Relaxed surfaces of La2S3 (Pnma)

Miller indices refer to the conventional cell with roughly a = 7.6 Å, b = 4.2 Å, c = 15.9 Å. A slab's termination, or an adsorbate's site, needn't be the most stable one. Unless it was free, the lattice is the bulk crystal's, which may come from another functional.

A (113) slab (32 La and 48 S atoms), relaxed in r2SCAN+rVV10:
80
Lattice="8.6489 0 0 -2.6747 19.2445 0 0 0 29.2086" pbc="T T F"
S 3.688 0.562 8.33
S 8.097 2.491 8.373
La 0.906 0.148 8.68
S 4.88 17.499 8.817
S 3.58 4.799 9.156
S 1.412 14.519 9.428
La 2.154 17.421 9.45
La 5.422 2.494 9.584
La -0.583 12.551 9.825
S 5.697 11.127 9.855
La 1.114 3.701 10.356
La 3.925 13.301 10.509
S 6.416 14.684 10.517
S 1.75 10.979 10.63
S -0.347 17.558 10.839
S 5.785 0.182 11.34
La 1.068 8.333 11.281
S 0.644 0.993 11.357
S 6.942 7.557 11.354
S 6.995 4.029 11.628
La 4.547 5.844 11.551
La 5.459 17.289 11.625
S 3.456 3.056 11.923
S 3.068 15.781 11.873
S 1.561 5.768 12.343
La 0.174 15.225 12.342
La 6.053 10.124 12.469
La 3.233 0.376 12.699
S -0.681 12.345 12.664
S 3.577 8.669 12.775
S 4.369 12.615 13.236
La 7.383 1.67 13.402
La 1.908 11.281 13.609
S 0.03 9.033 13.759
La 7.774 6.152 13.903
S 6.419 15.527 13.943
S 1.047 17.326 14.342
S 4.863 5.476 14.355
S 4.62 18.153 14.393
La 2.487 3.86 14.564
La 3.487 15.385 14.645
S 1.354 1.092 14.816
S 4.927 1.918 14.867
S 1.111 13.769 14.854
S -0.445 3.718 15.266
La -1.8 13.092 15.306
S 5.944 10.211 15.45
La 4.066 7.963 15.6
La -1.409 17.574 15.806
S 1.605 6.63 15.972
S 2.397 10.575 16.433
S 6.655 6.9 16.545
La 2.741 18.868 16.51
La -0.079 9.12 16.739
La 5.8 4.02 16.867
S 4.413 13.477 16.865
S 2.907 3.464 17.336
S 2.518 16.188 17.286
La 0.515 1.955 17.584
S -1.021 15.216 17.58
La 1.427 13.4 17.657
La 4.906 10.911 17.928
S -0.968 11.688 17.854
S 5.331 18.252 17.852
S 0.189 19.062 17.868
S 6.321 1.686 18.37
S 4.224 8.266 18.579
S -0.442 4.561 18.691
La 2.049 5.943 18.7
La 4.86 15.544 18.853
La 6.557 6.693 19.383
S 0.277 8.117 19.354
La 0.552 16.751 19.625
La 3.82 1.824 19.759
S 4.562 4.726 19.781
S 2.395 14.446 20.053
S 1.094 1.745 20.392
La 5.068 19.096 20.528
S -2.123 16.753 20.836
S 2.286 18.682 20.879

A (111) slab (24 La and 36 S atoms), relaxed in r2SCAN+rVV10:
60
Lattice="8.6489 0 0 1.9914 16.2569 0 0 0 25.8995" pbc="T T F"
S 6.889 8.244 7.619
S 1.677 1.74 7.924
S 8.205 15.477 8.03
La 7.634 5.779 8.533
S 2.632 10.454 8.733
S 3.629 14.064 8.748
S 4.918 5.138 8.975
La 4.385 7.984 9.138
La 9.667 13.347 9.086
La 5.565 16.058 9.17
La 7.899 1.04 9.451
S 1.678 6.666 9.54
La 8.833 9.26 9.583
La 2.572 3.582 9.762
S 7.428 11.704 9.849
La 4.576 11.93 10.42
S 5.106 1.921 10.503
S 8.276 3.773 10.5
S 6.765 7.28 10.743
S 1.532 1.079 11.189
S 9.292 15.146 11.369
S 5.772 14.421 11.557
S 3.987 9.036 11.756
La 5.863 4.697 11.865
S 2.26 12.495 11.899
S 9.052 9.581 12.4
S 2.993 4.225 12.514
La 2.09 6.988 12.624
La 8.024 12.594 12.607
La 3.244 15.084 12.869
La 5.405 0.357 13.03
La 0.625 2.847 13.292
La 6.559 8.453 13.275
S 5.656 11.216 13.386
S 8.246 5.86 13.499
S 6.389 2.946 14.001
La 2.786 10.745 14.034
S 4.662 6.405 14.143
S 2.877 1.021 14.343
S 8.006 0.296 14.531
S 7.116 14.363 14.71
S 1.884 8.162 15.157
S 9.022 11.669 15.399
S 3.543 13.52 15.396
La 4.073 3.512 15.479
S 1.221 3.738 16.05
La 6.077 11.859 16.137
La 8.464 6.182 16.317
S 6.971 8.775 16.36
La 9.398 14.402 16.449
La 5.075 15.64 16.73
La 7.631 2.094 16.813
La 4.264 7.457 16.761
S 3.731 10.303 16.925
S 5.019 1.378 17.152
S 6.017 4.987 17.167
La 9.664 9.663 17.366
S 2.435 16.222 17.869
S 6.972 13.701 17.976
S 1.76 7.198 18.281

A (100) slab (16 La and 24 S atoms), relaxed in r2SCAN+rVV10:
40
Lattice="4.1501 0 0 0 15.8439 0 0 0 30.6602" pbc="T T F"
S 1.038 13.676 8.075
S 3.113 9.026 8.551
S 1.038 4.649 8.81
La 1.038 11.044 9.039
La 3.113 14.917 9.524
La 1.038 7.243 9.775
S 1.038 1.121 10.16
La 3.113 3.449 10.26
S 3.113 12.246 10.619
S 3.113 6.257 11.479
S 1.038 9.631 11.689
S 3.113 14.842 12.484
S 1.038 3.481 12.559
La 1.038 12.627 12.733
La 3.113 8.633 13.379
La 1.038 0.756 13.464
La 3.113 4.667 14.159
S 1.038 6.849 14.34
S 3.113 11.43 14.296
S 3.113 1.711 15.216
S 1.038 14.133 15.444
S 3.113 8.995 16.32
S 1.038 4.414 16.364
La 1.038 11.177 16.501
La 3.113 15.088 17.196
La 1.038 7.211 17.281
La 3.113 3.217 17.927
S 3.113 12.363 18.101
S 1.038 1.002 18.176
S 3.113 6.212 18.971
S 1.038 9.587 19.181
S 1.038 3.598 20.042
La 1.038 12.395 20.4
S 3.113 14.723 20.5
La 3.113 8.601 20.886
La 1.038 0.927 21.136
La 3.113 4.8 21.622
S 3.113 11.195 21.851
S 1.038 6.818 22.11
S 3.113 2.168 22.585

A (101) slab (16 La and 24 S atoms), relaxed in r2SCAN+rVV10:
40
Lattice="4.1501 0 0 0 17.5673 0 0 0 30.1409" pbc="T T F"
La 1.038 8.662 8.287
S 3.113 6.659 8.52
S 3.113 10.535 8.562
S 3.113 13.855 9.459
La 1.038 15.767 10.093
La 1.038 11.912 10.427
La 1.038 5.617 10.46
S 1.038 2.924 10.605
S 1.038 8.698 11.041
S 3.113 17.367 10.959
La 3.113 2.454 12.445
S 3.113 5.609 12.371
S 3.113 11.448 12.436
S 1.038 14.387 12.524
La 3.113 8.56 13.026
S 1.038 0.535 13.687
La 3.113 16.1 13.699
S 1.038 3.642 14.52
La 1.038 12.233 14.609
S 1.038 7.385 14.688
La 3.113 5.334 15.532
S 3.113 10.182 15.453
S 3.113 13.926 15.62
La 1.038 1.467 16.442
S 3.113 17.032 16.454
La 1.038 9.007 17.115
S 3.113 3.181 17.617
S 1.038 6.119 17.704
La 1.038 15.113 17.696
S 1.038 11.958 17.77
S 3.113 8.87 19.1
S 1.038 0.2 19.182
S 3.113 14.644 19.536
La 3.113 5.656 19.714
La 3.113 11.95 19.681
La 3.113 1.8 20.048
S 1.038 3.713 20.682
S 1.038 7.032 21.579
S 1.038 10.908 21.621
La 3.113 8.905 21.854

A (001) slab (16 La and 24 S atoms), relaxed in r2SCAN+rVV10 with the first 20 atoms held:
40
Lattice="7.5882 0 0 0 8.3002 0 0 0 31.4839" pbc="T T F"
La 2.694 1.038 12.798
La 2.694 5.188 12.798
S 4.904 3.113 13.041
S 4.904 7.263 13.041
S 1.11 3.113 13.998
S 1.11 7.263 13.998
La 6.488 1.038 14.241
La 6.488 5.188 14.241
S 3.716 1.038 15.742
S 3.716 5.188 15.742
S 6.612 3.113 16.419
S 6.612 7.263 16.419
La 2.007 3.113 16.78
La 2.007 7.263 16.78
La 5.581 1.038 18.181
La 5.581 5.188 18.181
S 0.976 1.038 18.542
S 0.976 5.188 18.542
S 3.872 3.113 19.219
S 3.872 7.263 19.219
S 0.433 3.113 7.903
S 4.738 0.978 8.479
S 4.738 5.247 8.479
La 1.997 1.154 8.966
La 1.997 5.071 8.966
La 5.862 3.113 10.001
La 5.597 7.263 10.224
S 2.897 3.113 10.668
S 2.739 7.263 10.655
S 7.557 0.997 11.182
S 7.557 5.228 11.182
La 1.098 3.113 20.612
S 6.444 1.206 20.985
S 6.444 5.019 20.985
La 0.959 7.263 21.057
La 4.625 3.113 21.918
La 4.755 7.263 22.035
S 2.67 1.099 22.145
S 2.67 5.127 22.145
S 7.042 7.263 23.355

A (312) slab (40 La and 60 S atoms), relaxed in r2SCAN+rVV10:
100
Lattice="14.5805 0 0 7.0876 16.4222 0 0 0 26.0576" pbc="T T F"
S 8.044 4.144 8
S 17.13 8.275 8.038
La 10.39 2.9 8.165
S 15.148 3.643 8.181
La 2.879 5.452 8.311
S 20.935 15.268 8.355
S 5.54 6.581 8.62
La 8.717 13.892 8.551
La 5.078 9.373 8.714
S 6.841 11.615 8.662
S 9.847 9.261 8.797
S 11.677 13.46 8.975
S 8.908 0.725 9.132
La 12.326 10.62 9.29
S 10.936 5.361 9.409
La 8.435 6.711 9.454
La 14.613 1.128 9.821
S 14.924 11.723 9.773
La 14.414 14.531 9.763
S 4.296 3.609 10.025
S 9.569 16.225 9.952
La 6.943 2.57 10.083
La 13.742 5.062 10.113
S 13.399 8.059 10.075
S 12.048 2.498 10.402
La 19.908 13.409 10.356
S 17.226 14.346 10.463
La 16.043 8.994 10.568
S 16.402 6.082 10.758
S 18.337 10.814 10.762
S 6.524 8.544 11.001
La 8.765 10.291 11.161
S 8.281 13.155 11.223
S 5.711 0.153 11.277
La 4.849 6.17 11.544
S 7.447 4.963 11.574
La 10.918 14.209 11.728
La 10.749 0.376 11.83
S 11.454 11.096 11.858
S 15.375 2.928 11.992
S 20.563 15.85 12.007
La 3.437 1.82 12.094
S 9.804 7.501 12.124
La 10.341 4.412 12.18
La 16.423 12.501 12.436
S 8.478 2.088 12.539
S 13.828 13.789 12.479
S 12.94 5.447 12.825
La 12.475 8.318 12.791
S 17.563 8.044 12.996
S 14.736 10.082 13.062
S 19.359 12.679 13.232
La 5.244 9.808 13.267
S 9.241 16.039 13.519
S 3.891 4.337 13.578
La 15.876 5.625 13.622
S 7.915 10.626 13.933
La 7.377 13.714 13.878
La 14.282 16.307 13.964
S 11.736 2.277 14.051
S 16.924 15.198 14.066
La 14.462 1.328 14.227
S 6.264 7.03 14.2
La 6.801 3.918 14.33
La 12.87 11.956 14.514
S 10.272 13.164 14.484
S 4.92 1.552 14.781
S 9.438 4.972 14.834
La 8.954 7.836 14.897
S 11.195 9.583 15.057
S 13.962 7.312 15.296
S 15.898 12.045 15.3
La 16.257 9.133 15.49
S 15.074 3.781 15.595
La 12.391 4.718 15.702
S 20.251 15.628 15.656
La 18.558 13.065 15.945
S 18.9 10.068 15.983
S 13.423 14.518 16.033
La 10.775 15.556 15.975
S 8.15 1.901 16.105
La 10.599 0.576 16.236
La 3.305 3.596 16.294
S 2.795 6.404 16.285
La 9.284 11.415 16.603
S 6.783 12.766 16.648
La 5.393 7.507 16.768
S 1.723 0.98 16.925
S 6.042 4.666 17.083
La 12.641 8.753 17.344
S 7.872 8.866 17.261
S 10.878 6.511 17.395
S 12.179 11.546 17.438
La 9.002 4.235 17.506
S 11.364 2.859 17.703
La 14.84 12.675 17.747
S 17.152 14.484 17.877
La 7.329 15.227 17.893
S 15.17 9.852 18.02
S 9.675 13.982 18.057

A (211) slab (32 La and 48 S atoms), relaxed in r2SCAN+rVV10:
80
Lattice="11.246 0 0 3.063 16.0895 0 0 0 26.261" pbc="T T F"
S 8.726 2.369 7.702
S 6.255 12.556 8.318
La 3.352 12.952 8.415
La 5.991 2.246 8.541
La 8.974 13.587 8.535
S 11.857 14.08 8.516
S 9.773 10.998 8.559
S 3.359 3.176 8.714
La 7.176 9.766 8.697
S 4.796 8.285 8.777
S 13.239 10.578 9.122
S 8.669 7.462 9.413
S 4.22 15.424 9.353
La 9.803 0.493 9.625
La 9.182 4.475 9.586
S 6.307 4.774 9.573
S 11.799 5.7 9.551
La 11.293 8.543 9.555
S 7.839 15.926 9.836
La 3.654 5.82 9.863
S 7.541 1.921 10.828
La 2.573 1.596 10.88
La 11.693 12.285 10.927
S 11.103 2.57 11.214
La 4.097 9.58 11.206
S 3.501 12.459 11.178
La 6.058 13.667 11.152
S 6.828 10.526 11.33
S 9.038 13.3 11.375
S 1.944 7.777 11.614
S 10.34 9.821 11.929
S 12.437 15.035 12.029
S 3.093 4.185 12.232
S 5.415 6.932 12.219
La 8.101 7.919 12.228
La 6.128 3.893 12.364
S 8.768 5.074 12.369
La 11.782 5.4 12.515
La 9.75 15.925 12.48
S 4.728 15.603 12.979
S 4.461 1.461 13.282
La 8.653 11.664 13.746
La 10.685 1.139 13.781
S 11.667 11.99 13.892
La 3.061 13.172 13.897
La 12.335 9.146 14.033
S 3.774 10.132 14.042
S 6.096 12.879 14.029
S 7.998 2.029 14.232
S 10.095 7.243 14.332
S 7.245 9.287 14.647
S 11.398 3.764 14.886
S 2.361 6.538 14.931
S 9.332 14.494 15.047
La 3.131 3.398 15.108
S 5.688 4.605 15.083
La 5.092 7.484 15.055
La 8.743 4.779 15.334
S 12.894 15.143 15.433
La 6.616 15.468 15.381
S 1.35 1.138 16.425
La 5.535 11.244 16.398
La 7.569 0.482 16.636
La 9.142 8.521 16.706
S 8.636 11.364 16.71
S 2.882 12.29 16.688
La 11.253 12.589 16.675
S 11.766 9.602 16.848
S 4.969 1.64 16.908
S 7.196 6.486 17.139
S 4.393 8.779 17.484
S 5.83 13.888 17.547
La 2.013 7.299 17.564
S 8.578 2.985 17.745
La 11.461 3.477 17.725
S 10.662 6.066 17.702
La 3.198 14.819 17.72
La 5.837 4.112 17.846
S 2.934 4.508 17.943
S 11.71 14.695 18.559

A (103) slab (24 La and 36 S atoms), relaxed in r2SCAN+rVV10 with the first 36 atoms held:
60
Lattice="4.1501 0 0 0 27.7354 0 0 0 31.4089" pbc="T T F"
S 3.113 19.322 12.066
S 1.038 5.583 12.155
S 3.113 8.718 12.212
La 3.113 22.454 12.417
S 3.113 15.474 12.798
La 1.038 2.659 13.091
La 3.113 26.393 13.4
S 1.038 24.408 13.48
S 3.113 12.379 13.594
La 1.038 10.393 13.674
La 3.113 6.392 13.983
S 1.038 21.312 14.276
La 1.038 14.332 14.657
S 1.038 0.333 14.862
S 3.113 3.468 14.919
S 1.038 17.464 15.009
La 3.113 19.459 15.133
S 3.113 9.047 15.391
S 1.038 6.232 16.018
La 1.038 23.555 16.276
S 3.113 25.55 16.4
S 1.038 11.811 16.49
S 3.113 14.946 16.547
La 3.113 0.947 16.752
S 3.113 21.702 17.133
La 1.038 8.887 17.426
La 3.113 4.886 17.735
S 1.038 2.9 17.815
S 3.113 18.607 17.929
La 1.038 16.621 18.009
La 3.113 12.62 18.317
S 1.038 27.541 18.611
La 1.038 20.56 18.992
S 1.038 6.561 19.197
S 3.113 9.696 19.254
S 1.038 23.692 19.343
S 1.038 2.012 8.167
S 3.113 6.549 9.063
La 3.113 0.747 9.546
La 1.038 4.514 9.492
S 1.038 15.067 9.994
La 1.038 8.31 10.356
S 1.038 11.098 10.673
S 1.038 22.775 10.659
La 3.113 13.415 10.798
S 3.113 3.07 10.997
S 1.038 27.694 11.462
La 1.038 17.384 11.923
La 3.113 25.63 19.486
S 3.113 15.321 19.947
S 1.038 12.209 20.412
La 1.038 1.864 20.611
S 3.113 4.181 20.736
S 3.113 20.239 20.75
La 3.113 6.969 21.053
S 3.113 0.212 21.415
La 3.113 10.765 21.917
La 1.038 14.532 21.863
S 1.038 8.73 22.345
S 3.113 13.267 23.242
